Relaxed point defects in In7GaP8 (F-43m)

Each is one defect in a periodic cell, named by the atoms that it adds and removes. Nearby atoms may have rearranged, and its site needn't be the most stable one. Unless it was free, the lattice is the bulk crystal's, which may come from another functional.

One interstitial B atom (BGa4In28P32, charge +3), loosely relaxed in r2SCAN+rVV10:
65
Lattice="0 11.6611 0 -11.6611 0 0 0 0 11.6611" pbc="T T T"
Ga -11.645 5.844 0.013
Ga -5.833 11.656 0.01
P -7.305 1.352 1.356
P -10.289 4.422 1.389
P -1.404 7.202 1.389
P -4.477 10.184 1.356
P -7.293 7.23 1.462
P -10.255 10.196 1.464
P -1.775 1.618 1.643
P -4.204 4.054 1.645
B -3.349 2.476 2.432
In -6.168 2.936 2.928
In -8.798 5.825 2.921
In -5.837 8.683 2.909
In -0.003 8.695 2.921
In -2.897 11.32 2.932
In -8.801 11.651 2.911
In -11.65 2.992 2.987
In -2.832 5.841 2.987
P -4.177 1.654 4.036
P -7.277 10.209 4.309
P -10.311 1.375 4.424
P -4.451 7.177 4.424
P -10.155 7.335 4.389
P -7.31 4.483 4.501
P -1.348 4.48 4.477
P -1.347 10.181 4.502
In -8.815 2.907 5.818
In -2.839 2.99 5.824
In -2.919 8.671 5.819
In -5.86 11.622 5.799
Ga -5.831 5.832 5.853
In -11.552 5.933 5.931
In -8.704 8.785 5.86
Ga -11.657 11.658 5.855
P -1.413 1.394 7.198
P -7.29 1.466 7.223
P -4.436 4.416 7.198
P -7.206 7.236 7.239
P -4.358 10.194 7.226
P -10.253 10.282 7.238
P -10.151 4.393 7.336
P -1.434 7.333 7.336
In -5.834 2.904 8.685
In -0.006 2.926 8.683
In -2.902 5.819 8.684
In -5.836 8.762 8.747
In -8.726 11.653 8.745
In -2.92 11.653 8.686
In -8.697 5.863 8.79
In -11.626 8.79 8.787
P -4.49 1.336 10.189
P -10.245 1.474 10.182
P -7.264 4.312 10.216
P -1.338 4.488 10.201
P -4.352 7.243 10.182
P -1.515 10.221 10.217
P -10.261 7.229 10.285
P -7.215 10.274 10.278
In -2.908 2.916 11.319
In -8.794 2.913 11.648
In -5.861 5.835 11.601
In -2.915 8.696 11.649
In -8.738 8.751 11.648
In -11.65 11.624 11.601

One interstitial B atom (BGa4In28P32, charge +1), relaxed in r2SCAN+rVV10:
65
Lattice="0 11.6611 0 -11.6611 0 0 0 0 11.6611" pbc="T T T"
In -8.761 2.894 0.013
In -2.924 8.731 0.016
In -2.977 3.026 0.056
In -8.627 8.676 0.056
P -7.219 1.395 1.385
P -1.464 1.506 1.43
P -10.26 4.436 1.386
P -1.325 7.261 1.363
P -10.148 10.191 1.428
P -4.394 10.33 1.364
P -4.588 4.621 1.659
P -7.033 7.065 1.66
B -5.504 6.15 2.58
In -8.765 0.034 2.906
In -2.867 0.036 2.909
In -11.623 2.891 2.908
In -2.664 5.826 2.932
In -11.62 8.789 2.907
In -5.832 8.991 2.931
In -5.913 2.873 2.99
In -8.783 5.742 2.992
P -4.643 7.012 4.187
P -10.301 1.355 4.449
P -4.365 1.454 4.368
P -1.39 4.316 4.426
P -10.202 7.292 4.367
P -7.342 10.264 4.424
P -1.403 10.252 4.416
P -7.32 4.333 4.531
In -2.973 8.684 5.717
In -5.82 0.024 5.848
In -2.928 2.903 5.845
In -11.631 5.838 5.849
In -8.753 8.727 5.846
Ga -0.029 11.628 5.847
In -8.826 2.83 5.909
Ga -5.913 5.741 5.862
P -1.405 1.386 7.235
P -4.431 4.436 7.228
P -7.218 7.224 7.226
P -1.462 7.314 7.241
P -4.342 10.195 7.241
P -10.271 10.25 7.234
P -7.301 1.407 7.323
P -10.248 4.356 7.323
In -5.815 2.884 8.71
In -8.773 5.844 8.708
In -2.875 5.838 8.705
In -5.817 8.779 8.704
In -0.039 2.897 8.785
In -11.657 8.742 8.755
In -8.756 11.612 8.784
In -2.914 11.66 8.755
P -7.359 4.3 10.118
P -4.345 7.31 10.149
P -10.215 1.438 10.213
P -1.472 10.184 10.214
P -4.418 1.438 10.283
P -1.409 4.466 10.284
P -10.219 7.237 10.285
P -7.187 10.246 10.285
In -5.864 5.79 11.392
Ga -5.818 0.03 11.634
Ga -11.625 5.835 11.633
In -0.01 11.645 11.659

One interstitial B atom (BGa4In28P32, charge -1, atomic moments summing to 1 μB), loosely relaxed in r2SCAN+rVV10:
65
Lattice="0 11.6611 0 -11.6611 0 0 0 0 11.6611" pbc="T T T"
Ga -5.87 0.05 0.006
In -0.032 0.031 0.032
In -8.761 2.953 0.037
In -2.98 8.751 0.004
Ga -0.072 5.866 0.073
In -8.773 8.86 0.053
P -7.286 1.358 1.395
P -10.279 4.493 1.422
P -7.297 7.339 1.444
P -1.431 7.28 1.435
P -4.471 10.304 1.397
P -1.481 1.506 1.478
P -4.379 4.386 1.456
P -10.249 10.27 1.543
In -5.809 2.805 2.809
In -11.642 2.947 2.929
In -2.89 5.837 2.892
In -8.721 5.877 2.926
In -5.877 8.805 2.928
In -2.909 11.652 2.912
In -8.773 0.037 3.021
In -11.655 8.747 2.985
P -7.163 4.334 4.259
P -4.375 1.426 4.375
P -1.454 4.393 4.385
P -10.157 7.32 4.436
P -4.363 7.297 4.364
P -10.269 1.485 4.51
P -7.352 10.174 4.46
P -1.395 10.297 4.47
Ga -5.483 5.558 5.474
In -2.827 2.826 5.814
In -11.647 5.853 5.846
Ga -0.019 0.06 5.864
In -8.703 3.068 5.881
In -2.93 8.807 5.878
In -5.852 11.66 5.851
In -8.776 8.753 6.066
P -7.137 6.047 6.966
P -4.283 4.359 7.172
P -1.415 1.366 7.282
P -7.294 1.515 7.293
P -1.442 7.341 7.295
P -10.33 10.38 7.266
P -10.231 4.444 7.384
P -4.469 10.168 7.354
B -7.661 7.623 7.655
In -5.884 3.061 8.708
In -2.919 5.882 8.727
In -3.029 0.031 8.773
In -8.775 0.084 8.771
In -0.042 2.945 8.758
In -6.067 8.725 8.773
In -0.053 8.86 8.773
In -8.935 6.05 8.947
P -10.248 1.508 10.25
P -7.372 4.45 10.234
P -4.428 7.318 10.167
P -1.544 10.269 10.249
P -4.511 1.482 10.27
P -1.416 4.491 10.277
P -7.269 10.368 10.314
P -10.439 7.38 10.439
In -2.926 2.948 11.637
In -5.839 5.853 11.658

One interstitial B atom (BGa4In28P32, atomic moments summing to 0.5 μB), loosely relaxed in r2SCAN+rVV10:
65
Lattice="0 11.6611 0 -11.6611 0 0 0 0 11.6611" pbc="T T T"
In -8.772 2.885 0.013
In -0.023 11.63 0.003
In -3.014 3.033 0.096
In -8.623 8.642 0.095
In -2.962 8.694 0.051
P -7.224 1.395 1.389
P -1.465 1.502 1.429
P -10.261 4.431 1.389
P -1.317 7.251 1.374
P -10.151 10.19 1.433
P -4.405 10.34 1.373
P -4.569 4.657 1.643
P -6.999 7.087 1.642
B -5.35 6.306 2.463
In -8.772 0.042 2.91
In -2.865 0.037 2.917
In -11.617 2.882 2.908
In -5.871 2.906 2.945
In -8.749 5.784 2.944
In -2.65 5.806 2.943
In -11.618 8.788 2.918
In -5.848 9.006 2.942
P -4.635 7.021 4.159
P -4.37 1.458 4.368
P -1.376 4.294 4.444
P -10.198 7.283 4.368
P -1.41 10.245 4.43
P -7.361 10.28 4.443
P -10.298 1.36 4.461
P -7.293 4.362 4.494
In -3 8.655 5.703
Ga -5.881 5.776 5.837
In -5.819 0.029 5.852
In -8.792 2.862 5.876
In -2.932 2.889 5.859
In -11.625 5.833 5.854
In -8.766 8.724 5.858
Ga -0.031 11.625 5.855
P -4.433 4.429 7.229
P -7.226 7.224 7.229
P -1.468 7.31 7.238
P -10.286 10.245 7.25
P -4.346 10.187 7.24
P -7.306 1.414 7.319
P -1.412 1.369 7.251
P -10.24 4.346 7.32
In -5.812 2.877 8.709
In -8.78 5.845 8.709
In -2.872 5.822 8.706
In -5.833 8.783 8.708
In -0.042 2.897 8.784
In -0.014 8.73 8.77
In -8.758 11.615 8.783
In -2.924 11.64 8.772
P -7.372 4.285 10.106
P -4.354 7.3 10.131
P -10.23 1.426 10.215
P -1.497 10.156 10.241
P -4.422 1.43 10.289
P -1.42 4.446 10.295
P -10.226 7.233 10.29
P -7.21 10.236 10.295
In -5.875 5.781 11.383
Ga -5.834 0.026 11.632
Ga -11.631 5.821 11.633

One interstitial B atom (BGa4In28P32, charge +2, atomic moments summing to 0.5 μB), relaxed in r2SCAN+rVV10:
65
Lattice="0 11.6611 0 -11.6611 0 0 0 0 11.6611" pbc="T T T"
In -8.768 2.888 0.024
In -2.92 8.736 0.015
P -7.22 1.402 1.398
P -1.461 1.504 1.446
P -10.253 4.436 1.399
P -1.327 7.267 1.361
P -10.151 10.193 1.443
P -4.39 10.328 1.362
P -4.576 4.636 1.647
P -7.017 7.078 1.648
B -5.459 6.194 2.535
In -8.76 0.036 2.917
In -2.884 0.042 2.911
In -11.62 2.898 2.918
In -2.641 5.829 2.933
In -11.613 8.771 2.911
In -5.828 9.014 2.934
In -5.911 2.884 2.997
In -8.77 5.744 2.998
P -4.644 7.012 4.183
P -4.37 1.457 4.371
P -1.405 4.307 4.432
P -10.198 7.284 4.372
P -7.35 10.252 4.431
P -1.388 10.266 4.394
P -10.305 1.351 4.452
P -7.329 4.326 4.534
In -5.831 0.027 5.838
In -11.628 5.823 5.84
In -2.908 8.746 5.756
In -8.833 2.822 5.915
In -2.935 2.895 5.856
Ga -5.927 5.729 5.863
In -8.761 8.721 5.856
Ga -0.025 11.631 5.856
P -1.409 1.381 7.238
P -4.443 4.429 7.223
P -7.228 7.212 7.224
P -1.464 7.29 7.24
P -10.274 10.247 7.239
P -4.364 10.192 7.24
P -7.304 1.401 7.328
P -10.256 4.347 7.329
In -5.828 2.887 8.709
In -8.77 5.826 8.709
In -2.898 5.831 8.7
In -5.825 8.758 8.699
In -0.043 2.888 8.789
In 0 8.739 8.752
In -8.765 11.615 8.786
In -2.917 11.656 8.752
P -7.363 4.293 10.134
P -4.337 7.321 10.148
P -10.217 1.436 10.221
P -1.473 10.181 10.21
P -4.439 1.432 10.283
P -1.404 4.484 10.279
P -10.223 7.218 10.283
P -7.172 10.252 10.278
In -5.857 5.796 11.365
Ga -5.824 0.034 11.656
In -2.924 2.983 11.659
Ga -11.621 5.832 11.655
In -8.67 8.73 11.659
In -0.014 11.642 11.656

One interstitial C atom (CGa4In28P32, charge +2), loosely relaxed in r2SCAN+rVV10:
65
Lattice="0 11.6611 0 -11.6611 0 0 0 0 11.6611" pbc="T T T"
Ga -5.819 0.016 0.019
In 0 0.016 0.041
In -8.769 2.902 0.012
Ga -11.625 5.844 0.016
In -5.918 5.845 0.022
In -8.782 8.792 0.03
In -2.84 8.785 0.042
P -7.25 1.383 1.395
P -4.412 4.352 1.356
P -10.223 4.479 1.436
P -1.35 7.215 1.433
P -4.388 10.3 1.396
P -1.409 1.515 1.5
P -7.301 7.355 1.488
P -10.276 10.123 1.576
In -3.04 5.866 2.778
In -8.779 0.005 2.907
In -2.845 -0.001 2.908
In -5.756 2.854 2.855
In -8.574 5.757 2.909
In -5.779 8.792 2.901
In -11.59 2.97 2.959
In -11.654 8.567 3.141
P -1.731 4.247 4.222
P -7.296 10.209 4.344
P -4.405 1.367 4.367
P -7.049 4.431 4.415
P -4.409 7.268 4.429
P -10.231 1.44 4.481
P -1.358 10.273 4.486
P -10.037 6.981 4.709
In -8.553 2.902 5.73
Ga -5.725 5.846 5.849
In -1.039 5.897 5.849
In -3.058 8.937 5.826
Ga -11.626 0.024 5.855
In -5.92 0.03 5.852
In -3.015 2.803 5.865
C -10.551 5.827 5.903
In -8.572 8.794 5.945
P -9.954 4.662 7.027
P -1.337 1.451 7.221
P -10.227 10.262 7.219
P -4.409 4.427 7.27
P -7.052 7.278 7.267
P -4.425 10.354 7.349
P -7.306 1.49 7.354
P -1.763 7.514 7.482
In -11.586 3.123 8.583
In -11.592 8.751 8.742
In -8.774 0.028 8.794
In -2.837 0.062 8.778
In -5.783 2.905 8.792
In -8.556 5.965 8.799
In -5.762 8.842 8.845
In -3.032 5.833 8.903
P -10.264 1.539 10.162
P -7.302 4.347 10.213
P -1.341 4.484 10.246
P -1.401 10.211 10.207
P -4.395 1.394 10.301
P -10.234 7.216 10.258
P -4.415 7.335 10.341
P -7.254 10.305 10.313
In -2.842 2.925 11.63

One interstitial C atom (CGa4In28P32, charge +4), loosely relaxed in r2SCAN+rVV10:
65
Lattice="0 11.6611 0 -11.6611 0 0 0 0 11.6611" pbc="T T T"
Ga -11.599 5.833 -0.001
Ga -5.842 11.599 0
P -7.314 1.279 1.322
P -1.285 7.311 1.307
P -10.239 4.424 1.393
P -7.391 7.39 1.373
P -10.233 10.23 1.429
P -4.421 10.251 1.385
P -1.461 1.462 1.51
P -4.672 4.657 1.933
In -8.751 5.894 2.83
In -5.888 8.766 2.817
In -5.879 2.556 2.868
In -11.604 2.92 2.903
In -2.55 5.88 2.868
In -11.564 8.726 2.911
In -8.729 11.562 2.92
In -2.924 11.618 2.904
C -5.396 5.419 3.381
P -6.813 4.678 4.213
P -4.674 6.83 4.223
P -10.277 1.319 4.382
P -4.335 1.391 4.413
P -1.386 4.33 4.412
P -10.15 7.265 4.397
P -7.264 10.143 4.399
P -1.329 10.271 4.37
Ga -0.017 0.003 5.847
In -2.947 2.951 5.819
In -11.608 5.826 5.822
In -5.82 11.608 5.825
In -8.754 8.754 5.871
In -8.959 2.635 6.034
In -2.645 8.962 6.026
Ga -5.886 5.882 6.141
P -1.424 1.422 7.189
P -10.279 10.283 7.215
P -7.22 1.432 7.299
P -10.16 4.395 7.302
P -4.42 4.424 7.29
P -1.439 7.223 7.295
P -4.392 10.163 7.309
P -7.286 7.278 7.352
In -2.902 0.017 8.721
In -0.009 2.901 8.715
In -11.651 8.759 8.731
In -8.758 11.659 8.738
In -5.821 2.927 8.779
In -8.719 5.808 8.828
In -2.928 5.831 8.782
In -5.814 8.725 8.823
P -10.222 1.461 10.178
P -10.286 7.215 10.234
P -1.451 10.223 10.173
P -7.221 10.285 10.233
P -4.472 1.365 10.276
P -7.261 4.342 10.265
P -1.362 4.47 10.268
P -4.342 7.273 10.258
In -2.708 2.714 11.446
In -0.019 0.026 11.637
In -8.777 2.893 11.644
In -5.92 5.933 11.65
In -8.832 8.832 11.55
In -2.891 8.79 11.636

One interstitial C atom (CGa4In28P32), loosely relaxed in r2SCAN+rVV10:
65
Lattice="0 11.6611 0 -11.6611 0 0 0 0 11.6611" pbc="T T T"
In -0.019 0.036 0.032
In -8.748 3.014 0.02
In -5.817 5.868 0.013
In -3.002 8.763 0.015
Ga -5.863 11.649 0.037
Ga -0.014 5.855 0.059
In -8.756 8.825 0.065
P -7.278 1.379 1.371
P -4.367 4.383 1.444
P -1.429 7.268 1.402
P -1.476 1.488 1.487
P -10.249 4.512 1.455
P -7.294 7.313 1.477
P -10.246 10.243 1.518
P -4.495 10.256 1.463
In -5.808 2.827 2.817
In -11.643 2.947 2.916
In -2.908 5.842 2.909
In -2.917 11.647 2.919
In -8.769 0.028 2.975
In -8.702 5.88 3.007
In -5.879 8.731 3.011
In -0.021 8.744 2.964
P -7.157 4.313 4.326
P -4.365 1.453 4.371
P -1.437 4.407 4.385
P -10.298 1.433 4.48
P -4.424 7.184 4.471
P -10.156 7.381 4.456
P -7.349 10.202 4.471
P -1.419 10.278 4.469
In -5.83 0.025 5.84
In -2.844 2.872 5.807
In -8.727 2.955 5.826
Ga -5.551 5.486 5.773
In -11.633 5.875 5.832
Ga -0.069 0.061 5.851
In -2.942 8.76 5.86
In -8.909 8.955 6.07
P -7.536 6.453 6.447
P -1.425 1.398 7.27
P -7.291 1.487 7.305
P -4.268 4.31 7.312
P -10.186 4.421 7.316
P -1.442 7.323 7.304
P -4.445 10.18 7.321
P -10.407 10.457 7.358
C -7.622 7.769 7.531
In -0.006 2.95 8.748
In -6.022 8.734 8.719
In -2.991 0.013 8.77
In -8.759 0.101 8.823
In -5.843 2.932 8.777
In -2.875 5.875 8.783
In -8.836 6 8.82
In -0.068 8.823 8.8
P -4.439 7.324 10.148
P -7.303 4.477 10.172
P -4.481 1.406 10.319
P -10.233 1.536 10.27
P -1.375 4.473 10.295
P -7.261 10.314 10.299
P -1.532 10.253 10.269
P -10.331 7.33 10.35
In -2.905 2.935 11.645

One interstitial C atom (CGa4In28P32, charge -2), loosely relaxed in r2SCAN+rVV10:
65
Lattice="0 11.6611 0 -11.6611 0 0 0 0 11.6611" pbc="T T T"
In -0.043 0.019 0.038
In -5.844 5.849 0.023
In -3.033 8.767 0.04
Ga -5.872 0.006 0.118
In -8.812 8.778 0.087
P -1.332 7.299 1.327
P -7.281 1.437 1.395
P -4.373 4.344 1.427
P -10.28 4.484 1.428
P -1.512 1.447 1.51
P -7.317 7.291 1.508
P -10.267 10.245 1.545
P -4.567 10.195 1.524
In -2.733 5.759 2.727
In -11.64 2.897 2.918
In -5.823 2.853 2.887
In -2.953 11.581 2.944
In -8.763 0.049 2.977
In -8.745 5.852 3.001
In -0.04 8.767 3.026
In -5.929 8.595 3.197
P -4.217 7.021 4.229
P -4.396 1.413 4.394
P -7.231 4.307 4.379
P -1.432 4.347 4.37
P -10.333 1.386 4.492
P -10.178 7.339 4.475
P -7.418 10.21 4.477
P -1.517 10.205 4.556
Ga -5.612 5.552 5.613
In -2.891 2.856 5.819
In -0.024 5.848 5.841
Ga -0.119 0.013 5.871
In -8.786 2.908 5.854
In -3.168 8.608 5.915
In -5.874 11.639 5.872
In -8.86 8.82 6.128
P -6.301 7.558 6.277
P -4.38 4.309 7.233
P -1.404 1.435 7.278
P -7.332 1.458 7.332
P -10.142 4.476 7.313
P -1.502 7.292 7.318
P -10.423 10.394 7.338
P -4.48 10.196 7.406
C -7.561 7.733 7.553
In -8.62 6.138 8.61
In -11.654 3.022 8.743
In -3 5.856 8.743
In -2.986 0.042 8.757
In -8.829 0.076 8.825
In -5.858 2.911 8.788
In -6.139 8.814 8.85
In -0.085 8.778 8.815
P -7.316 4.484 10.137
P -4.481 7.339 10.173
P -4.496 1.383 10.331
P -10.277 1.546 10.272
P -1.431 4.486 10.279
P -10.262 7.27 10.265
P -1.55 10.243 10.265
P -7.34 10.392 10.417
In -2.919 2.893 11.635
In -8.746 3.023 11.646
Ga -11.632 5.877 11.63

One interstitial C atom (CGa4In28P32, charge -1, atomic moments summing to 0.5 μB), loosely relaxed in r2SCAN+rVV10:
65
Lattice="0 11.6611 0 -11.6611 0 0 0 0 11.6611" pbc="T T T"
In -0.018 0.036 0.038
In -8.755 3.018 0.018
In -5.825 5.86 0.013
In -3.009 8.758 0.004
Ga -5.876 11.646 0.003
Ga -0.036 5.86 0.077
In -8.77 8.822 0.08
P -7.291 1.357 1.356
P -4.369 4.372 1.447
P -1.436 7.277 1.401
P -4.495 10.272 1.442
P -1.474 1.494 1.492
P -10.252 4.519 1.464
P -7.29 7.316 1.488
P -10.248 10.252 1.538
In -5.811 2.789 2.8
In -11.625 2.939 2.93
In -2.871 5.824 2.884
In -2.912 11.644 2.92
In -8.762 0.022 3.006
In -8.684 5.876 3.036
In -5.859 8.739 3.005
In -0.017 8.731 2.977
P -7.136 4.287 4.293
P -4.364 1.439 4.376
P -1.427 4.397 4.392
P -4.326 7.226 4.401
P -10.27 1.452 4.509
P -10.155 7.375 4.468
P -7.346 10.175 4.486
P -1.401 10.292 4.472
Ga -5.528 5.594 5.658
In -2.859 2.883 5.817
In -5.832 0.009 5.852
Ga -0.051 0.069 5.862
In -8.707 3.025 5.862
In -11.623 5.865 5.851
In -2.915 8.779 5.869
In -8.849 8.881 6.126
P -7.517 6.388 6.34
P -1.432 1.399 7.273
P -7.289 1.494 7.308
P -4.298 4.37 7.259
P -1.434 7.328 7.316
P -4.46 10.15 7.337
P -10.39 10.432 7.347
P -10.178 4.455 7.371
C -7.696 7.626 7.596
In -0.014 2.966 8.744
In -6.092 8.661 8.67
In -3.009 0.011 8.762
In -8.763 0.096 8.818
In -5.856 2.989 8.751
In -2.889 5.874 8.776
In -8.83 6.109 8.845
In -0.059 8.824 8.823
P -4.453 7.325 10.144
P -7.331 4.491 10.174
P -4.498 1.426 10.293
P -10.241 1.535 10.265
P -1.39 4.475 10.3
P -7.269 10.288 10.282
P -1.541 10.266 10.27
P -10.378 7.336 10.413
In -2.915 2.927 11.641

One interstitial C atom (CGa4In28P32, charge +1, atomic moments summing to 0.5 μB), loosely relaxed in r2SCAN+rVV10:
65
Lattice="0 11.6611 0 -11.6611 0 0 0 0 11.6611" pbc="T T T"
In -0.023 0.034 0.041
In -8.764 2.981 0.025
Ga -0.037 5.845 0.045
In -5.825 5.864 0.03
In -2.978 8.765 0.008
Ga -5.845 0.028 0.052
In -8.76 8.813 0.06
P -7.273 1.39 1.388
P -10.275 4.489 1.437
P -1.414 7.27 1.401
P -4.468 10.273 1.437
P -1.478 1.489 1.49
P -4.368 4.385 1.454
P -7.301 7.314 1.475
P -10.237 10.239 1.511
In -5.798 2.831 2.826
In -11.655 2.94 2.931
In -2.882 5.833 2.892
In -2.909 11.651 2.929
In -8.767 0.025 2.968
In -8.731 5.867 2.954
In -5.861 8.752 2.955
In -0.014 8.757 2.956
P -7.194 4.306 4.318
P -4.365 1.454 4.375
P -1.446 4.402 4.394
P -4.424 7.203 4.427
P -10.172 7.346 4.443
P -7.307 10.209 4.445
P -10.298 1.414 4.478
P -1.418 10.268 4.472
Ga -5.554 5.477 5.591
In -5.829 0.038 5.846
In -8.74 2.924 5.837
In -2.86 2.877 5.814
In -11.658 5.872 5.847
Ga -0.056 0.039 5.856
In -2.943 8.753 5.859
In -8.88 8.949 5.967
P -7.466 6.562 6.614
P -1.415 1.4 7.266
P -7.305 1.471 7.312
P -10.204 4.403 7.307
P -4.359 4.358 7.253
P -1.466 7.315 7.308
P -4.427 10.2 7.311
P -10.372 10.393 7.34
C -7.535 7.838 7.66
In -2.969 0.021 8.774
In -8.771 0.081 8.819
In -5.854 2.923 8.763
In -0.025 2.945 8.767
In -2.925 5.875 8.759
In -0.072 8.801 8.792
In -5.939 8.866 8.834
In -8.887 5.895 8.895
P -7.292 4.441 10.202
P -4.445 7.321 10.174
P -4.471 1.418 10.302
P -10.243 1.517 10.259
P -1.414 4.477 10.277
P -1.512 10.25 10.256
P -10.341 7.32 10.354
P -7.271 10.36 10.354
In -2.91 2.935 11.653

One interstitial C atom (CGa4In28P32, charge +3, atomic moments summing to 0.5 μB), loosely relaxed in r2SCAN+rVV10:
65
Lattice="0 11.6611 0 -11.6611 0 0 0 0 11.6611" pbc="T T T"
In -5.863 5.871 0.048
Ga -5.846 11.591 0.004
P -7.31 1.287 1.314
P -1.281 7.315 1.301
P -10.235 4.441 1.391
P -7.356 7.376 1.391
P -10.23 10.235 1.418
P -4.432 10.242 1.393
P -1.465 1.474 1.501
P -4.617 4.615 1.943
In -5.892 2.566 2.886
In -11.599 2.927 2.895
In -8.737 5.891 2.856
In -2.536 5.881 2.877
In -11.574 8.743 2.903
In -5.846 8.732 2.88
In -8.729 11.573 2.91
In -2.931 11.63 2.893
C -5.332 5.355 3.422
P -6.839 4.693 4.186
P -4.633 6.818 4.221
P -10.278 1.324 4.379
P -4.35 1.374 4.422
P -1.361 4.328 4.419
P -10.164 7.284 4.385
P -7.272 10.155 4.388
P -1.35 10.271 4.365
Ga -0.031 0.005 5.842
In -2.964 2.964 5.796
In -11.601 5.835 5.826
In -5.833 11.601 5.839
In -8.757 8.76 5.859
In -8.936 2.668 6.004
In -2.717 8.912 5.964
Ga -5.874 5.864 6.114
P -1.43 1.435 7.179
P -10.287 10.283 7.209
P -7.236 1.435 7.304
P -10.152 4.403 7.304
P -4.423 4.413 7.301
P -1.451 7.233 7.282
P -7.276 7.279 7.326
P -4.395 10.161 7.315
In -2.897 0.027 8.715
In -0.018 2.91 8.711
In -0.003 8.765 8.723
In -8.768 11.655 8.741
In -5.83 2.921 8.786
In -8.702 5.823 8.823
In -2.931 5.841 8.778
In -5.823 8.717 8.822
P -10.225 1.471 10.176
P -10.284 7.22 10.226
P -1.462 10.225 10.175
P -7.227 10.279 10.233
P -4.474 1.364 10.282
P -7.257 4.358 10.264
P -1.373 4.478 10.27
P -4.361 7.265 10.261
In -2.764 2.769 11.491
In -0.025 0.033 11.63
In -8.774 2.908 11.639
In -8.809 8.804 11.574
In -2.905 8.781 11.635
Ga -11.598 5.838 11.656
